Relaxed structures: P4/mmm Sr2Nb5O9(001) on P-4m2 InGaAs2(001) [zincblende (100)]

2 cells of Sr2Nb5O9(001) on 2 of InGaAs2(001), with [1-10] along [110]; the film is strained by −0.3% and −0.3% in the plane and +0.3% along its normal. The learned potential PET-MAD placed the film on the substrate, for up to three pairs of terminations. DFT then relaxed up to 6 Å on each side of the interface, with the rest of the substrate held and the rest of the film rigid, and the same atoms of each slab alone.

The interface (16 As, 8 Ga, 8 In, 10 Nb, 18 O and 4 Sr atoms), relaxed in r2SCAN+rVV10:
64
Lattice="4.1287 4.1287 0 -4.1287 4.1287 0 0 0 48" pbc="T T F"
As -2.066 3.893 7.134
As 2.061 4.356 7.133
Ga -2.064 6.188 7.102
In -0.003 4.122 8.824
In -0.003 8.253 8.821
As -0.003 2.058 10.442
As 0.005 6.189 10.443
Ga -2.064 2.064 11.796
Ga 2.064 2.064 11.796
As -2.064 4.129 13.158
As 2.064 4.129 13.158
In 0 0 14.76
In 0 4.129 14.76
As 0 2.064 16.362
As 0 6.193 16.362
Ga -2.064 2.064 17.725
Ga 2.064 2.064 17.725
As -2.064 4.129 19.087
As 2.064 4.129 19.087
In 0 0 20.689
In 0 4.129 20.689
As 0 2.064 22.291
As 0 6.193 22.291
Ga -2.064 2.064 23.654
Ga 2.064 2.064 23.654
As -2.063 4.118 25.016
As 2.066 4.133 25.01
In 0.009 4.12 26.619
In -0.004 8.249 26.62
As 0.254 2.047 28.279
As -0.248 6.175 28.28
Ga -2.061 2.257 28.834
O 2.068 6.107 30.778
Sr -0.086 0.126 30.869
Sr 0.095 4.255 30.869
O 2.069 2.793 30.96
O -2.059 4.331 32.48
O -0.006 2.229 32.743
Nb 2.069 2.227 32.739
O 0.014 6.359 32.744
Nb -2.06 2.219 32.785
O 2.068 4.373 33.073
O 2.068 2.165 34.698
O -2.06 2.49 34.685
Sr 0.01 0.211 34.905
Sr -0.001 4.339 34.905
O 0.003 2.304 36.637
O -2.06 4.368 36.638
O 2.069 4.368 36.638
O 0.003 6.433 36.637
Nb -2.059 2.304 36.783
Nb 2.069 2.304 36.783
O 0.006 0.238 38.7
O 0.006 4.367 38.7
Nb 0.004 2.303 38.83
Nb -2.058 4.361 38.829
Nb 2.07 4.361 38.829
Nb 0.004 6.432 38.83
Nb -2.056 2.31 40.772
Nb 2.073 2.31 40.772
O 0.003 2.304 40.89
O -2.063 4.37 40.892
O 2.066 4.37 40.892
O 0.003 6.433 40.89

The strained slab of P4/mmm Sr2Nb5O9(001) alone (10 Nb, 18 O and 4 Sr atoms), relaxed in r2SCAN+rVV10:
32
Lattice="4.1287 4.1287 0 -4.1287 4.1287 0 0 0 24" pbc="T T F"
O 2.067 2.639 6.97
O 2.066 6.078 6.97
Sr -0.182 0.23 7.262
Sr 0.186 4.358 7.262
O -2.062 4.359 8.651
Nb -2.062 2.316 8.89
O 0.002 2.294 8.879
Nb 2.067 2.272 8.889
O 0.002 6.423 8.879
O 2.066 4.359 9.121
O 2.067 2.163 10.833
O -2.062 2.428 10.833
Sr -0.002 0.229 11.094
Sr 0.007 4.357 11.095
O 0.001 2.294 12.785
O -2.062 4.357 12.786
O 2.067 4.357 12.786
O 0.001 6.422 12.785
Nb -2.061 2.294 12.931
Nb 2.067 2.294 12.931
O 0.004 0.228 14.848
O 0.004 4.356 14.848
Nb 0.002 2.292 14.978
Nb -2.06 4.351 14.977
Nb 2.068 4.351 14.977
Nb 0.002 6.421 14.978
Nb -2.058 2.3 16.92
Nb 2.071 2.3 16.92
O 0.002 2.294 17.038
O -2.065 4.36 17.04
O 2.064 4.36 17.04
O 0.001 6.423 17.038

The interface (16 As, 8 Ga, 8 In, 10 Nb, 18 O and 4 Sr atoms), relaxed in r2SCAN+rVV10:
64
Lattice="4.1287 4.1287 0 -4.1287 4.1287 0 0 0 48" pbc="T T F"
In 0 0.005 7.119
As 0.001 2.473 7.368
As 0.002 5.793 7.37
Ga -2.065 2.064 8.819
Ga 2.063 2.063 8.82
As -2.076 4.127 10.217
As 2.077 4.128 10.216
In 0 0 11.814
In 0 4.129 11.814
As 0 2.064 13.416
As 0 6.193 13.416
Ga -2.064 2.064 14.778
Ga 2.064 2.064 14.778
As -2.064 4.129 16.141
As 2.064 4.129 16.141
In 0 0 17.743
In 0 4.129 17.743
As 0 2.064 19.345
As 0 6.193 19.345
Ga -2.064 2.064 20.707
Ga 2.064 2.064 20.707
As -2.064 4.129 22.07
As 2.064 4.129 22.07
In 0 0 23.672
In 0 4.129 23.672
As 0.002 2.082 25.281
As 0.004 6.177 25.26
Ga -2.025 6.175 26.654
Ga 2.032 6.178 26.66
As -2.459 4.16 28.107
As 2.465 4.155 28.11
In 0.002 3.582 28.574
O -0.018 3.821 30.846
Sr -1.939 5.67 30.897
Sr 2.009 5.674 30.901
O 0.035 7.158 30.961
O 0.065 1.458 32.52
O 2.078 3.612 32.745
O -2.043 3.517 32.799
Nb 0.02 3.579 32.798
Nb 0.023 7.694 32.762
O -0.028 5.56 33.085
O 0.034 3.323 34.717
O 0 7.756 34.722
Sr -2.056 5.585 34.922
Sr 2.08 5.584 34.92
O 0.013 1.425 36.662
O -2.053 3.491 36.661
O 2.076 3.491 36.661
O 0.013 5.554 36.662
Nb 0.014 3.491 36.807
Nb 0.013 7.619 36.807
O -2.05 5.553 38.724
O 2.078 5.553 38.724
Nb 0.014 1.419 38.853
Nb -2.052 3.489 38.853
Nb 2.076 3.489 38.853
Nb 0.014 5.548 38.853
Nb 0.017 3.497 40.796
Nb 0.017 7.626 40.796
O 0.01 1.428 40.916
O -2.053 3.491 40.913
O 2.076 3.491 40.913
O 0.01 5.557 40.916

The interface (16 As, 8 Ga, 8 In, 10 Nb, 18 O and 4 Sr atoms), relaxed in r2SCAN+rVV10:
64
Lattice="4.1287 4.1287 0 -4.1287 4.1287 0 0 0 48" pbc="T T F"
As -2.066 3.893 7.045
As 2.061 4.356 7.043
Ga -2.064 6.188 7.012
In -0.003 4.122 8.735
In -0.003 8.253 8.732
As -0.003 2.058 10.353
As 0.005 6.189 10.353
Ga -2.064 2.064 11.706
Ga 2.064 2.064 11.706
As -2.064 4.129 13.069
As 2.064 4.129 13.069
In 0 0 14.671
In 0 4.129 14.671
As 0 2.064 16.272
As 0 6.193 16.272
Ga -2.064 2.064 17.635
Ga 2.064 2.064 17.635
As -2.064 4.129 18.998
As 2.064 4.129 18.998
In 0 0 20.6
In 0 4.129 20.6
As 0 2.064 22.201
As 0 6.193 22.201
Ga -2.064 2.064 23.564
Ga 2.064 2.064 23.564
As -2.065 4.124 24.925
As 2.064 4.133 24.924
In -0.001 0 26.52
In 0 4.129 26.52
As 0.227 2.065 28.139
As -0.229 6.194 28.139
Ga 2.063 6.193 28.743
O -2.065 2.066 30.724
O -0.001 0.003 30.881
Nb 0.071 2.069 30.93
O 2.064 2.068 30.927
O 0.001 4.132 30.881
Nb -0.073 6.197 30.93
Nb -0.001 0.004 32.928
Nb -2.063 2.068 32.888
Nb 0 4.131 32.928
Nb 2.063 2.068 32.982
O -2.065 4.125 32.99
O 2.064 4.139 32.99
Nb -0.007 2.068 34.939
Nb 0.004 6.196 34.939
O 0 0.003 35.108
O -2.066 2.068 35.061
O 2.063 2.068 35.132
O 0 4.132 35.107
Sr -2.06 4.136 36.809
Sr 2.068 4.136 36.809
O -0.007 2.064 37.041
O -0.007 6.193 37.041
O -2.064 2.071 39.001
Nb 0.006 2.07 38.997
O 2.065 2.071 39.001
O -4.12 4.132 39.001
O 0.009 4.132 39.001
Nb 0.006 6.199 38.997
Sr -2.038 4.14 40.623
Sr 2.091 4.14 40.623
O -0.028 2.053 40.951
O -0.028 6.182 40.951

The strained slab of P4/mmm Sr2Nb5O9(001) alone (10 Nb, 18 O and 4 Sr atoms), relaxed in r2SCAN+rVV10:
32
Lattice="4.1287 4.1287 0 -4.1287 4.1287 0 0 0 24" pbc="T T F"
O -0.002 0.007 6.973
O -2.067 2.071 6.973
O 2.062 2.071 6.972
O -0.002 4.136 6.972
Nb -0.001 2.073 7.07
Nb -0.001 6.202 7.07
Nb -0.002 0.007 9.024
Nb -2.065 2.071 9.023
Nb 2.061 2.071 9.023
Nb -0.002 4.133 9.023
O -2.066 4.136 9.11
O 2.062 4.136 9.11
Nb -0.003 2.071 11.048
Nb -0.003 6.199 11.049
O -0.002 0.006 11.207
O -2.067 2.071 11.207
O 2.062 2.071 11.207
O -0.002 4.135 11.207
Sr -2.062 4.139 12.91
Sr 2.067 4.139 12.91
O -0.008 2.067 13.142
O -0.008 6.195 13.142
O -2.065 2.074 15.102
Nb 0.005 2.073 15.097
O 2.064 2.074 15.102
O -4.121 4.135 15.102
O 0.008 4.135 15.102
Nb 0.005 6.201 15.097
Sr -2.039 4.143 16.724
Sr 2.089 4.143 16.724
O -0.03 2.056 17.052
O -0.029 6.185 17.052
